Relaxed point defects in Ca3Nb4O12F2 (C2/c)

Each is one defect in a periodic cell, named by the atoms that it adds and removes. Nearby atoms may have rearranged, and its site needn't be the most stable one. Unless it was free, the lattice is the bulk crystal's, which may come from another functional.

O in place of one Ca atom (Ca23F16Nb32O97, charge +1, atomic moments summing to 0.9 μB), loosely relaxed in r2SCAN:
168
Lattice="0 -11.436 0 0.0079 -5.718 -10.4821 17.7481 2.859 0.0796" pbc="T T T"
F 8.948 -14.31 -10.411
O 1.539 -13.837 -10.441
O 6.089 -11.03 -10.368
F 8.949 -8.581 -10.412
O 1.502 -8.191 -10.38
O 6.047 -5.318 -10.393
O 16.62 -3.375 -10.017
O 11.489 -11.938 -9.949
O 16.403 -9.027 -9.929
O 11.535 -6.208 -9.924
O 3.624 -15.113 -9.771
O 3.907 -12.245 -9.767
O 3.686 -9.395 -9.806
O 3.909 -6.518 -9.792
O 17.555 -13.733 -9.746
Nb 12.695 -13.172 -9.422
Nb 15.295 -10.348 -9.386
Nb 12.676 -7.503 -9.404
Nb 15.201 -4.745 -9.322
Ca 7.601 -12.956 -9.122
Ca 10.181 -10.084 -9.13
Ca 17.751 -7.265 -9.097
Ca 7.592 -7.222 -9.139
Ca 10.203 -4.356 -9.109
Nb 2.446 -13.227 -8.83
Nb 5.048 -10.357 -8.81
Nb 2.535 -7.543 -8.839
Nb 5.074 -4.66 -8.845
O 14.183 -6.394 -8.563
O 14.09 -12.19 -8.497
O 13.841 -9.31 -8.491
O 13.925 -3.62 -8.5
O 6.248 -14.828 -8.325
O 1.339 -11.913 -8.302
O 6.238 -9.102 -8.304
O 1.484 -6.267 -8.213
O 11.719 -8.121 -7.852
O 16.358 -5.347 -7.918
O 11.738 -2.456 -7.879
O 6.061 -11.845 -7.768
F 8.818 -11.442 -7.843
O 16.196 -10.957 -7.821
O 1.505 -9.029 -7.771
F 8.955 -8.55 -7.792
O 6.053 -6.132 -7.772
F 8.821 -5.716 -7.834
F 8.957 -2.838 -7.782
O 1.467 -14.621 -7.724
O 16.326 -2.439 -7.363
O 11.506 -10.884 -7.333
O 16.436 -8.064 -7.316
O 11.547 -5.171 -7.311
O 3.692 -13.533 -7.168
O 3.899 -10.683 -7.142
O 3.699 -7.867 -7.137
O 3.9 -4.951 -7.148
Nb 15.301 -12.535 -6.831
Nb 12.713 -9.652 -6.794
Nb 15.299 -6.796 -6.747
Nb 12.699 -3.899 -6.745
Ca 10.194 -12.763 -6.502
Ca 7.593 -9.912 -6.514
Ca 17.751 -9.916 -6.479
Ca 10.188 -7.045 -6.482
Ca 7.579 -4.198 -6.502
Ca 17.749 -4.058 -6.519
Nb 2.462 -3.946 -6.275
Nb 5.07 -12.544 -6.245
Nb 2.47 -9.696 -6.242
Nb 5.065 -6.811 -6.237
O 13.876 -7.772 -5.872
O 14.14 -4.924 -5.889
O 13.843 -2.056 -5.861
O 14.065 -10.653 -5.826
O 1.326 -10.956 -5.656
O 6.256 -8.05 -5.684
O 6.271 -2.334 -5.683
O 1.336 -5.211 -5.648
O 11.72 -8.947 -5.26
O 16.304 -6.11 -5.268
O 16.283 -0.396 -5.292
F 8.814 -11.41 -5.218
O 6.04 -11.012 -5.157
F 8.95 -8.582 -5.168
O 1.434 -8.18 -5.187
F 8.808 -5.693 -5.211
O 11.7 -3.254 -5.236
F 8.949 -2.859 -5.166
O 1.468 -13.91 -5.115
O 6.029 -5.322 -5.141
O 11.504 -11.937 -4.705
O 16.419 -9.095 -4.707
O 11.517 -6.22 -4.686
O 16.421 -3.353 -4.713
O 3.653 -3.625 -4.555
O 3.901 -12.216 -4.545
O 3.601 -9.361 -4.503
O 3.868 -6.512 -4.533
Nb 15.258 -10.374 -4.183
Nb 12.694 -7.483 -4.159
Nb 15.272 -4.625 -4.162
Nb 12.701 -1.742 -4.166
Ca 10.2 -10.077 -3.879
Ca 7.57 -7.231 -3.893
Ca 10.176 -4.357 -3.866
Ca 17.727 -1.555 -3.85
Ca 7.582 -1.503 -3.885
Ca 17.714 -7.32 -3.828
Nb 2.431 -7.502 -3.713
Nb 5.052 -10.375 -3.636
Nb 5.041 -4.614 -3.626
Nb 2.493 -1.779 -3.632
O 13.882 -9.359 -3.224
O 14.105 -6.484 -3.248
O 13.866 -3.641 -3.235
O 14.086 -0.763 -3.21
O 6.2 -9.105 -3.065
O 1.307 -6.266 -3.052
O 6.242 -3.384 -3.071
O 1.372 -11.936 -3
O 16.314 -5.361 -2.694
O 16.297 0.307 -2.708
F 8.815 -11.437 -2.597
F 8.933 -8.56 -2.552
O 11.713 -8.175 -2.626
F 8.796 -5.723 -2.598
O 11.709 -2.441 -2.644
O 6.015 -11.822 -2.526
O 1.449 -9.009 -2.509
O 6.038 -6.121 -2.535
O 1.447 -3.235 -2.505
F 8.946 -2.825 -2.544
O 11.487 -5.177 -2.07
O 16.398 -2.39 -2.088
O 11.531 0.532 -2.066
O 16.411 -8.097 -2.047
O 3.816 -10.676 -1.861
O 3.651 -7.85 -1.886
O 3.882 -4.971 -1.924
O 3.672 -2.12 -1.943
Nb 12.69 -3.933 -1.551
Nb 12.709 -9.645 -1.539
Nb 15.276 -6.781 -1.541
Nb 15.27 -1.097 -1.542
Ca 0.005 -1.507 -1.431
Ca 7.571 -9.928 -1.278
Ca 10.173 -7.058 -1.265
Ca 7.591 -4.177 -1.278
Ca 10.202 -1.334 -1.252
Ca 17.686 -4.183 -1.198
Nb 2.69 -9.323 -1.085
Nb 2.475 -3.954 -1.006
Nb 5.046 -1.107 -0.989
Nb 5.135 -6.707 -0.938
O 13.874 -7.779 -0.609
O 14.028 -4.922 -0.593
O 13.87 -2.054 -0.606
O 14.141 0.808 -0.584
O 6.25 -8.038 -0.462
O 1.314 -5.214 -0.461
O 6.257 -2.334 -0.454
O 0.797 -10.971 -0.192
O 16.256 -5.982 -0.095
O 16.325 -0.319 -0.074
O 11.716 -8.961 -0.011
F 8.804 -5.699 0.018
O 11.681 -3.192 -0.02
F 8.822 0.022 0.025

O in place of one Ca atom (Ca23F16Nb32O97, charge -1, atomic moments summing to 0.9 μB), loosely relaxed in r2SCAN:
168
Lattice="0 -11.436 0 0.0079 -5.718 -10.4821 17.7481 2.859 0.0796" pbc="T T T"
O 1.453 -13.89 -10.402
F 8.798 -11.446 -10.433
O 6.002 -10.987 -10.439
F 8.957 -8.62 -10.406
O 1.421 -8.192 -10.405
O 16.45 -9.078 -9.976
O 16.443 -3.36 -9.955
O 11.517 -11.987 -9.925
O 3.836 -6.506 -9.863
O 11.524 -6.257 -9.942
O 3.623 -15.049 -9.837
O 3.884 -12.217 -9.809
O 3.62 -9.336 -9.824
Nb 12.714 -13.226 -9.366
Nb 15.3 -10.349 -9.406
Nb 12.722 -7.49 -9.394
Nb 15.3 -4.641 -9.4
Ca 0.012 -15.838 -9.184
Ca 7.607 -13.024 -9.059
Ca 10.202 -10.121 -9.12
Ca 7.607 -7.258 -9.123
Ca 17.752 -7.272 -9.103
Ca 10.105 -4.412 -9.039
Nb 2.47 -13.209 -8.886
Nb 5.035 -10.333 -8.894
Nb 2.454 -7.486 -8.938
Nb 5.058 -4.588 -8.885
O 14.13 -12.206 -8.476
O 13.902 -9.368 -8.468
O 14.127 -6.492 -8.465
O 13.909 -3.649 -8.469
O 6.146 -14.73 -8.374
O 1.338 -11.921 -8.323
O 6.217 -9.084 -8.337
O 1.325 -6.212 -8.345
F 9.076 -14.205 -7.864
O 16.315 -11.051 -7.903
O 11.753 -8.185 -7.86
O 5.944 -6.188 -7.921
F 8.948 -5.962 -7.912
O 16.325 -5.35 -7.906
O 1.449 -14.654 -7.766
O 6.024 -11.801 -7.821
F 8.806 -11.44 -7.835
O 1.459 -8.936 -7.77
F 8.971 -8.653 -7.799
O 11.802 -2.429 -7.789
O 11.528 -10.912 -7.312
O 16.437 -8.077 -7.343
O 11.563 -5.205 -7.315
O 16.442 -2.353 -7.335
O 3.633 -13.529 -7.182
O 3.841 -10.641 -7.213
O 3.669 -7.86 -7.243
O 3.821 -4.953 -7.22
Nb 15.291 -12.515 -6.777
Nb 12.719 -9.667 -6.775
Nb 15.299 -6.799 -6.766
Nb 12.737 -3.962 -6.76
Ca 7.565 -9.933 -6.554
Ca 0.003 -7.009 -6.57
Ca 10.159 -12.795 -6.5
Ca 17.741 -9.867 -6.479
Ca 10.209 -7.116 -6.489
Nb 5.002 -6.825 -6.401
Nb 5.027 -12.476 -6.282
Nb 2.459 -9.65 -6.265
Nb 2.474 -3.908 -6.25
O 14.17 -4.952 -5.855
O 14.12 -10.67 -5.85
O 13.912 -7.807 -5.839
O 13.92 -2.076 -5.83
O 1.296 -10.895 -5.688
O 6.264 -7.942 -5.741
O 1.324 -5.191 -5.718
O 5.774 -4.602 -5.689
O 6.208 -2.201 -5.642
O 16.343 -6.091 -5.278
O 16.314 -0.36 -5.283
F 8.777 -11.411 -5.227
O 5.97 -10.93 -5.229
O 11.736 -8.982 -5.235
F 8.938 -8.694 -5.178
O 1.527 -8.111 -5.184
O 11.801 -3.317 -5.189
O 1.435 -13.882 -5.149
F 8.981 -5.944 -5.097
F 9.111 -2.744 -5.079
O 6.578 -5.321 -4.876
O 11.528 -11.982 -4.703
O 16.419 -9.065 -4.703
O 11.612 -6.234 -4.704
O 16.458 -3.359 -4.697
O 3.837 -12.156 -4.584
O 3.66 -9.287 -4.591
O 4.027 -6.4 -4.617
O 3.56 -3.594 -4.501
Nb 15.28 -10.351 -4.15
Nb 12.734 -7.511 -4.137
Nb 15.306 -4.636 -4.146
Nb 12.713 -1.791 -4.148
Ca 10.204 -10.143 -3.9
Ca 7.643 -7.316 -3.873
Ca 0.005 -4.385 -3.949
Ca 10.128 -4.414 -3.949
Ca 7.614 -1.567 -3.923
Ca 17.74 -7.258 -3.822
Nb 5.05 -10.321 -3.657
Nb 2.552 -7.444 -3.677
Nb 2.475 -1.746 -3.653
Nb 5.027 -4.601 -3.599
O 13.878 -9.381 -3.208
O 14.139 -6.493 -3.225
O 13.904 -3.656 -3.212
O 14.124 -0.781 -3.232
O 1.315 -11.916 -3.085
O 6.257 -9.097 -3.092
O 1.416 -6.166 -3.113
O 6.19 -3.345 -3.062
O 16.328 -5.357 -2.653
O 16.306 0.371 -2.66
O 6.018 -11.833 -2.604
O 1.497 -8.881 -2.569
F 9 -8.613 -2.556
O 11.743 -8.164 -2.586
O 11.754 -2.439 -2.586
F 8.818 -0.05 -2.614
O 6.024 -6.104 -2.539
F 8.786 -5.759 -2.543
O 1.426 -3.204 -2.518
F 8.941 -2.888 -2.514
O 16.413 -8.085 -2.085
O 11.493 -5.192 -2.082
O 16.445 -2.358 -2.103
O 11.505 0.523 -2.066
O 3.858 -10.629 -1.976
O 3.687 -7.776 -1.982
O 3.879 -4.886 -1.971
O 3.632 -2.062 -1.951
Nb 12.687 -9.669 -1.5
Nb 15.271 -6.808 -1.52
Nb 12.694 -3.96 -1.536
Nb 15.283 -1.094 -1.54
Ca 0.029 -7.008 -1.356
Ca 7.579 -9.941 -1.3
Ca 7.573 -4.218 -1.27
Ca 17.735 1.564 -1.259
Ca 10.18 -7.079 -1.229
Ca 10.182 -1.363 -1.248
Nb 2.474 -9.633 -1.04
Nb 5.075 -6.804 -0.999
Nb 2.45 -3.913 -1.041
Nb 5.058 -1.059 -1.043
O 13.88 -7.807 -0.59
O 14.109 -4.959 -0.612
O 13.897 -2.087 -0.597
O 14.111 0.76 -0.61
O 1.307 -10.897 -0.502
O 6.281 -8.031 -0.479
O 1.334 -5.209 -0.478
O 6.248 -2.298 -0.484
F 8.929 -8.632 0.037
O 16.305 -6.097 -0.034
O 11.735 -3.277 0.012
O 16.306 -0.379 -0.045
F 8.775 -0.006 -0.014
O 5.981 0.455 0.016
O 11.72 -9.01 0.054

O in place of one Ca atom (Ca23F16Nb32O97, charge -3, atomic moments summing to 0.9 μB), loosely relaxed in r2SCAN:
168
Lattice="0 -11.436 0 0.0079 -5.718 -10.4821 17.7481 2.859 0.0796" pbc="T T T"
F 8.934 -14.303 -10.421
O 6.071 -11.036 -10.398
F 8.933 -8.595 -10.433
O 6.081 -5.342 -10.409
O 16.066 -3.255 -10.043
O 11.465 -11.947 -9.912
O 16.405 -9.042 -9.9
O 3.903 -6.487 -9.861
O 11.482 -6.234 -9.905
O 3.688 -15.061 -9.782
O 3.917 -12.196 -9.806
O 3.661 -9.328 -9.795
Nb 12.662 -13.195 -9.37
Nb 15.293 -10.36 -9.354
Nb 12.674 -7.492 -9.368
Nb 15.19 -4.614 -9.336
Ca 7.55 -12.931 -9.166
Ca 0.012 -10.115 -9.174
Ca 7.554 -7.233 -9.184
Ca 10.181 -10.075 -9.113
Ca 10.172 -4.36 -9.105
O 0.606 -6.786 -8.978
Nb 2.458 -13.22 -8.909
Nb 5.049 -10.342 -8.896
Nb 2.422 -7.423 -8.908
Nb 5.095 -4.633 -8.89
O 14.07 -12.202 -8.471
O 13.816 -9.354 -8.468
O 6.318 -14.827 -8.394
O 1.341 -11.904 -8.357
O 6.261 -9.103 -8.359
O 14.059 -6.501 -8.43
O 13.753 -3.636 -8.441
F 8.815 -11.448 -7.855
O 11.672 -8.173 -7.854
F 8.812 -5.742 -7.857
O 1.449 -14.592 -7.795
F 8.937 -14.265 -7.789
O 6.062 -11.817 -7.774
O 1.537 -8.976 -7.842
F 8.933 -8.557 -7.801
O 6.092 -6.133 -7.804
O 2.088 -5.864 -7.813
O 16.205 -5.271 -7.787
O 11.665 -2.436 -7.84
O 16.157 -10.913 -7.742
O 11.494 -10.9 -7.29
O 16.451 -8.02 -7.311
O 11.461 -5.17 -7.271
O 16.325 -2.364 -7.292
O 3.699 -13.533 -7.237
O 3.901 -10.669 -7.183
O 3.723 -7.845 -7.212
O 4.127 -4.853 -7.072
Nb 15.265 -12.495 -6.772
Nb 12.701 -9.658 -6.756
Ca 0.086 -6.815 -6.705
Nb 15.278 -6.777 -6.737
Nb 12.663 -3.929 -6.725
Ca 0.053 -12.735 -6.592
Ca 10.172 -12.766 -6.477
Ca 7.537 -9.924 -6.541
Ca 10.18 -7.067 -6.481
Ca 7.543 -4.212 -6.535
Nb 2.431 -4.052 -6.417
Nb 5.041 -12.543 -6.277
Nb 2.504 -9.639 -6.291
Nb 5.063 -6.811 -6.288
O 14.046 -10.644 -5.769
O 13.846 -7.788 -5.838
O 14.062 -4.935 -5.814
O 13.821 -2.054 -5.83
O 1.342 -10.905 -5.719
O 6.262 -8.063 -5.735
O 6.256 -2.347 -5.745
O 1.274 -5.146 -5.545
O 1.521 -13.919 -5.257
F 8.813 -11.395 -5.23
O 6.06 -11.063 -5.154
O 11.685 -8.941 -5.245
F 8.928 -8.583 -5.179
O 1.477 -8.147 -5.233
O 16.217 -6.173 -5.16
F 8.836 -5.68 -5.236
O 11.667 -3.213 -5.216
F 8.922 -2.867 -5.175
O 16.237 -0.411 -5.187
O 6.11 -5.382 -5.119
O 11.494 -11.927 -4.666
O 16.442 -9.11 -4.727
O 11.51 -6.216 -4.675
O 3.672 -3.672 -4.655
O 16.436 -3.402 -4.709
O 3.883 -12.219 -4.588
O 3.661 -9.345 -4.591
O 3.882 -6.501 -4.593
Nb 15.296 -10.354 -4.104
Nb 12.7 -7.471 -4.139
Nb 15.272 -4.641 -4.123
Nb 12.699 -1.733 -4.136
Ca 0.023 -10.197 -3.928
Ca 10.179 -10.056 -3.871
Ca 7.53 -7.199 -3.934
Ca 10.174 -4.352 -3.869
Ca 7.533 -1.495 -3.925
Ca 17.702 -1.582 -3.806
Nb 2.454 -7.497 -3.68
Nb 5.038 -4.621 -3.678
Nb 2.462 -1.836 -3.711
Nb 5.057 -10.349 -3.645
O 13.862 -9.347 -3.202
O 14.072 -6.482 -3.178
O 13.85 -3.624 -3.221
O 14.095 -0.753 -3.178
O 1.271 -12.062 -3.088
O 6.251 -9.09 -3.124
O 6.241 -3.368 -3.14
O 1.292 -6.273 -3.045
O 1.577 -3.386 -2.671
F 8.811 -11.443 -2.618
O 1.512 -9.002 -2.61
F 8.924 -8.54 -2.559
O 11.677 -8.176 -2.635
F 8.815 -5.725 -2.62
O 16.245 -5.299 -2.584
F 8.931 -2.824 -2.561
O 11.702 -2.432 -2.614
O 16.285 0.431 -2.558
O 6.064 -11.807 -2.543
O 6.08 -6.089 -2.526
O 16.41 -8.029 -2.11
O 11.483 -5.176 -2.062
O 11.479 0.548 -2.058
O 3.921 -10.643 -1.954
O 3.694 -7.786 -2.009
O 3.942 -4.943 -1.951
O 16.388 -2.33 -2.034
O 3.707 -2.111 -2.034
Nb 12.679 -9.643 -1.519
Nb 15.273 -6.787 -1.455
Nb 12.688 -3.934 -1.525
Nb 15.259 -1.039 -1.466
Ca 7.538 -9.919 -1.304
Ca 10.174 -7.054 -1.258
Ca 7.526 -4.206 -1.322
Ca 10.181 -1.336 -1.253
Ca 17.711 -4.154 -1.186
Nb 2.479 -3.954 -1.06
Nb 2.501 -9.619 -1.019
Nb 5.048 -6.79 -1.036
Nb 5.022 -1.099 -1.041
Ca 17.711 1.738 -0.993
O 13.784 -7.758 -0.622
O 14.039 -4.921 -0.571
O 13.852 -2.062 -0.581
O 14.015 0.743 -0.57
O 1.406 -10.902 -0.53
O 6.247 -8.045 -0.498
O 1.287 -5.185 -0.473
O 6.238 -2.339 -0.506
O 1.609 -2.445 -0.133
O 11.668 -8.956 0.003
O 1.591 -8.053 -0.043
O 16.258 -6.019 -0.003
F 8.804 -5.683 0
O 11.673 -3.229 -0.011
O 16.27 -0.331 0.046
F 8.815 0.034 0.002

O in place of one Nb atom (Ca24F16Nb31O97, charge +1), loosely relaxed in r2SCAN:
168
Lattice="0 -11.436 0 0.0079 -5.718 -10.4821 17.7481 2.859 0.0796" pbc="T T T"
O 6.037 -11.101 -10.394
F 8.973 -8.593 -10.406
O 1.666 -14.125 -10.292
O 1.462 -8.247 -10.338
O 6.081 -5.143 -10.258
O 2.968 -14.854 -10.026
O 11.52 -11.953 -9.942
O 16.449 -9.079 -9.948
O 3.805 -6.532 -9.95
O 11.507 -6.228 -9.931
O 16.408 -3.343 -9.949
O 3.868 -12.268 -9.781
O 3.682 -9.383 -9.813
Nb 12.702 -13.206 -9.395
Nb 15.295 -10.353 -9.396
Nb 12.703 -7.475 -9.4
Nb 15.275 -4.625 -9.391
Ca 7.608 -12.84 -9.26
Ca 0.019 -15.867 -9.117
Ca 10.231 -10.082 -9.116
Ca 7.652 -7.275 -9.088
Ca 17.743 -7.243 -9.095
O 5.567 -4.667 -9.08
Ca 10.192 -4.34 -9.113
Nb 5.07 -10.374 -8.876
Nb 2.517 -7.483 -8.871
O 6.188 -15.067 -8.656
Nb 2.572 -13.155 -8.646
O 14.108 -12.208 -8.473
O 13.898 -9.359 -8.469
O 14.115 -6.483 -8.477
O 13.867 -3.63 -8.469
O 1.32 -11.92 -8.303
O 6.299 -9.171 -8.332
O 1.365 -6.223 -8.289
F 8.807 -11.429 -7.864
O 16.316 -11.09 -7.911
O 11.73 -8.186 -7.879
O 16.317 -5.347 -7.911
O 11.675 -2.478 -7.89
F 8.783 -14.269 -7.826
O 6.032 -11.934 -7.812
O 1.498 -8.984 -7.758
F 8.997 -8.57 -7.772
F 8.879 -5.736 -7.841
O 1.482 -14.627 -7.703
O 6.205 -6.118 -7.69
O 11.524 -10.92 -7.313
O 16.429 -8.078 -7.323
O 11.527 -5.2 -7.317
O 16.407 -2.384 -7.322
O 3.91 -10.7 -7.17
O 3.702 -7.834 -7.219
O 3.661 -13.517 -7.046
O 3.875 -5.022 -6.888
Nb 15.27 -12.531 -6.775
Nb 12.713 -9.667 -6.782
Nb 15.28 -6.795 -6.786
Nb 12.699 -3.94 -6.774
Ca 10.16 -12.79 -6.507
Ca 7.613 -9.872 -6.49
Ca 17.717 -9.915 -6.468
Ca 10.241 -7.061 -6.476
Ca 7.569 -4.282 -6.503
Ca 17.748 -4.157 -6.455
Nb 2.492 -9.672 -6.257
Nb 5.03 -6.716 -6.31
Nb 5.142 -12.511 -6.204
Nb 2.511 -3.987 -6.199
O 14.107 -10.671 -5.851
O 14.102 -4.941 -5.855
O 13.89 -7.789 -5.848
O 13.865 -2.075 -5.848
O 1.362 -10.96 -5.69
O 6.247 -7.993 -5.744
O 1.277 -5.195 -5.654
O 6.288 -2.384 -5.743
O 11.723 -8.952 -5.268
O 16.307 -6.064 -5.295
O 11.704 -3.242 -5.255
O 16.306 -0.367 -5.294
F 8.824 -11.409 -5.227
F 8.953 -8.561 -5.164
O 1.507 -8.196 -5.17
F 8.843 -5.687 -5.228
F 8.934 -2.879 -5.174
O 1.439 -13.856 -5.056
O 6.116 -11.065 -5.126
O 6.064 -5.313 -5.07
O 11.502 -11.954 -4.702
O 16.423 -9.089 -4.714
O 11.535 -6.222 -4.678
O 16.41 -3.34 -4.692
O 3.966 -12.239 -4.493
O 3.662 -9.396 -4.519
O 3.898 -6.504 -4.51
O 3.615 -3.616 -4.464
Nb 15.265 -10.362 -4.158
Nb 12.72 -7.481 -4.154
Nb 15.266 -4.625 -4.158
Nb 12.687 -1.765 -4.153
Ca 10.221 -10.067 -3.89
Ca 17.692 -7.296 -3.918
Ca 7.543 -7.169 -3.937
Ca 10.198 -4.349 -3.862
Ca 7.587 -1.503 -3.865
Ca 17.735 -1.516 -3.832
Nb 2.485 -7.458 -3.659
Nb 5.102 -10.344 -3.62
Nb 5.047 -4.622 -3.585
Nb 2.493 -1.751 -3.628
O 13.878 -9.359 -3.233
O 14.117 -6.495 -3.22
O 13.863 -3.633 -3.23
O 14.104 -0.766 -3.237
O 6.252 -9.051 -3.115
O 1.338 -6.193 -3.069
O 6.218 -3.354 -3.026
O 1.538 -11.763 -2.94
O 16.278 -5.336 -2.657
O 16.306 0.355 -2.676
F 8.85 -11.425 -2.617
O 1.288 -8.92 -2.571
F 8.95 -8.518 -2.58
O 11.718 -8.189 -2.641
F 8.789 -5.692 -2.606
O 11.707 -2.463 -2.626
O 6.009 -6.135 -2.498
O 1.448 -3.162 -2.463
F 8.932 -2.82 -2.537
O 6.124 -11.718 -2.392
O 16.424 -8.092 -2.107
O 11.523 -5.189 -2.071
O 16.415 -2.366 -2.077
O 11.524 0.52 -2.076
O 3.591 -7.905 -1.973
O 3.738 -2.188 -1.977
O 3.928 -10.743 -1.927
O 3.85 -4.996 -1.898
Nb 12.704 -9.662 -1.535
Nb 15.299 -6.807 -1.523
Nb 12.717 -3.945 -1.531
Nb 15.268 -1.079 -1.534
Nb 2.305 -9.92 -1.332
Ca 7.628 -9.876 -1.347
Ca 10.214 -7.036 -1.296
Ca 7.556 -4.178 -1.257
Ca 17.718 -4.151 -1.277
Ca 10.194 -1.331 -1.253
Ca 17.724 1.497 -1.222
Nb 4.975 -6.864 -1.034
Nb 2.451 -3.97 -0.992
Nb 4.978 -1.127 -1.007
O 13.88 -7.786 -0.603
O 14.122 -4.946 -0.604
O 13.874 -2.072 -0.608
O 14.106 0.77 -0.611
O 1.173 -11.001 -0.454
O 6.174 -8.097 -0.462
O 1.32 -5.262 -0.446
O 6.267 -2.237 -0.379
O 16.361 -6.073 -0.052
O 16.303 -0.354 -0.052
O 11.713 -8.967 -0.017
F 8.95 -8.546 0.036
F 8.839 -5.661 -0.009
O 11.726 -3.244 -0.009
F 8.766 0.037 0.017

O in place of one Nb atom (Ca24F16Nb31O97, charge -1), loosely relaxed in r2SCAN:
168
Lattice="0 -11.436 0 0.0079 -5.718 -10.4821 17.7481 2.859 0.0796" pbc="T T T"
F 8.992 -14.243 -10.441
O 6.081 -11.053 -10.359
F 8.956 -8.573 -10.411
O 5.977 -5.077 -10.373
O 1.394 -13.949 -10.349
O 1.465 -8.243 -10.339
O 3.591 -14.884 -9.956
O 16.436 -9.091 -9.952
O 11.511 -11.963 -9.937
O 3.809 -6.532 -9.94
O 11.499 -6.235 -9.933
O 16.434 -3.37 -9.949
O 3.895 -12.174 -9.763
O 3.679 -9.357 -9.8
Nb 12.697 -13.211 -9.388
Nb 15.287 -10.357 -9.388
Nb 12.702 -7.474 -9.392
Nb 15.287 -4.635 -9.378
O 5.351 -4.467 -9.291
Ca 0.052 -15.857 -9.178
Ca 7.608 -12.815 -9.243
Ca 0.045 -10.145 -9.168
Ca 10.213 -10.065 -9.107
Ca 7.598 -7.258 -9.076
Ca 10.19 -4.341 -9.108
Nb 2.499 -13.29 -8.879
Nb 5.05 -10.365 -8.858
Nb 2.535 -7.477 -8.861
O 6.098 -15.034 -8.751
O 14.09 -12.211 -8.457
O 13.878 -9.358 -8.467
O 14.109 -6.489 -8.461
O 13.874 -3.631 -8.46
O 1.361 -11.972 -8.343
O 6.274 -9.136 -8.321
O 1.362 -6.223 -8.299
F 8.83 -11.439 -7.862
O 16.284 -11.048 -7.866
O 11.721 -8.184 -7.871
F 8.923 -5.754 -7.857
O 16.292 -5.324 -7.861
O 11.67 -2.485 -7.882
O 1.485 -14.7 -7.76
F 8.761 -14.296 -7.836
O 6.048 -11.898 -7.791
O 1.479 -8.968 -7.752
F 8.972 -8.583 -7.768
O 6.28 -6.136 -7.606
O 11.524 -10.92 -7.308
O 16.441 -8.072 -7.326
O 11.542 -5.206 -7.307
O 16.422 -2.359 -7.335
O 3.659 -13.567 -7.157
O 3.702 -7.849 -7.225
O 3.926 -10.683 -7.141
Nb 15.283 -12.522 -6.767
Nb 12.715 -9.67 -6.776
Nb 15.295 -6.8 -6.762
O 3.883 -5.084 -6.85
Nb 12.71 -3.943 -6.764
Ca 0.048 -12.753 -6.573
Ca 10.15 -12.804 -6.502
Ca 7.543 -9.89 -6.481
Ca 10.219 -7.079 -6.472
Ca 0.037 -7.009 -6.541
Ca 7.511 -4.332 -6.545
Nb 5.054 -12.567 -6.264
Nb 2.498 -9.662 -6.26
Nb 5.12 -6.767 -6.325
Nb 2.523 -4.017 -6.25
O 14.104 -10.658 -5.835
O 13.883 -7.793 -5.846
O 14.105 -4.945 -5.836
O 6.24 -2.42 -5.796
O 13.865 -2.073 -5.847
O 1.358 -10.952 -5.709
O 1.277 -5.217 -5.675
O 6.194 -8.116 -5.646
O 11.716 -8.957 -5.258
F 8.825 -11.416 -5.236
F 8.94 -8.577 -5.163
O 16.293 -6.109 -5.242
F 8.839 -5.698 -5.242
O 11.707 -3.248 -5.245
F 8.918 -2.885 -5.195
O 16.28 -0.396 -5.247
O 1.431 -13.925 -5.11
O 6.095 -11.124 -5.113
O 1.474 -8.219 -5.144
O 6.106 -5.38 -5.041
O 11.503 -11.957 -4.703
O 16.448 -9.089 -4.713
O 11.522 -6.231 -4.673
O 16.418 -3.364 -4.699
O 3.912 -12.252 -4.549
O 3.65 -9.385 -4.537
O 3.922 -6.519 -4.465
O 3.616 -3.646 -4.479
Nb 12.713 -7.486 -4.15
Nb 15.295 -10.351 -4.143
Nb 15.278 -4.637 -4.137
Nb 12.697 -1.76 -4.148
Ca 0.049 -10.136 -3.927
Ca 10.199 -10.079 -3.897
Ca 7.495 -7.19 -3.927
Ca 0.025 -4.408 -3.924
Ca 10.169 -4.346 -3.88
Ca 7.516 -1.506 -3.919
Nb 2.469 -1.796 -3.669
Nb 5.088 -10.345 -3.64
Nb 2.495 -7.481 -3.645
Nb 5.034 -4.657 -3.599
O 13.881 -9.354 -3.228
O 14.105 -6.488 -3.22
O 13.865 -3.632 -3.228
O 14.099 -0.767 -3.22
O 1.36 -11.929 -3.067
O 6.248 -9.079 -3.074
O 1.346 -6.199 -3.074
O 6.205 -3.363 -3.07
F 8.827 -11.425 -2.626
F 8.96 -8.517 -2.58
O 11.725 -8.178 -2.622
F 8.794 -5.69 -2.617
O 16.279 -5.329 -2.62
F 8.921 -2.809 -2.561
O 11.706 -2.444 -2.619
O 16.293 0.389 -2.625
O 1.436 -8.915 -2.493
O 1.442 -3.21 -2.477
O 6.093 -11.745 -2.443
O 6.046 -6.093 -2.446
O 16.427 -8.078 -2.091
O 11.509 -5.173 -2.078
O 16.421 -2.357 -2.079
O 11.511 0.528 -2.077
O 3.879 -10.705 -1.969
O 3.663 -7.823 -1.956
O 3.697 -2.163 -1.982
O 3.878 -4.966 -1.881
Nb 12.708 -9.667 -1.531
Nb 15.282 -6.809 -1.523
Nb 12.705 -3.933 -1.529
Nb 15.283 -1.078 -1.519
Ca 7.615 -9.857 -1.339
Ca 0.036 -7.038 -1.329
Ca 10.199 -7.017 -1.303
Ca 7.521 -4.163 -1.283
Ca 0.05 -1.309 -1.299
Ca 10.16 -1.323 -1.258
Nb 2.497 -9.683 -1.028
Nb 5.008 -6.828 -0.971
Nb 2.46 -3.954 -0.994
Nb 4.947 -1.086 -1.034
O 13.863 -7.792 -0.602
O 14.097 -4.939 -0.604
O 13.865 -2.069 -0.604
O 14.104 0.773 -0.596
O 1.328 -10.948 -0.452
O 1.321 -5.243 -0.455
O 6.265 -8.04 -0.45
O 6.251 -2.191 -0.409
O 11.726 -8.99 0
O 16.269 -6.123 0.001
F 8.846 -5.636 -0.016
O 11.718 -3.248 0.001
O 16.283 -0.395 0.002
F 8.75 0.06 0.015
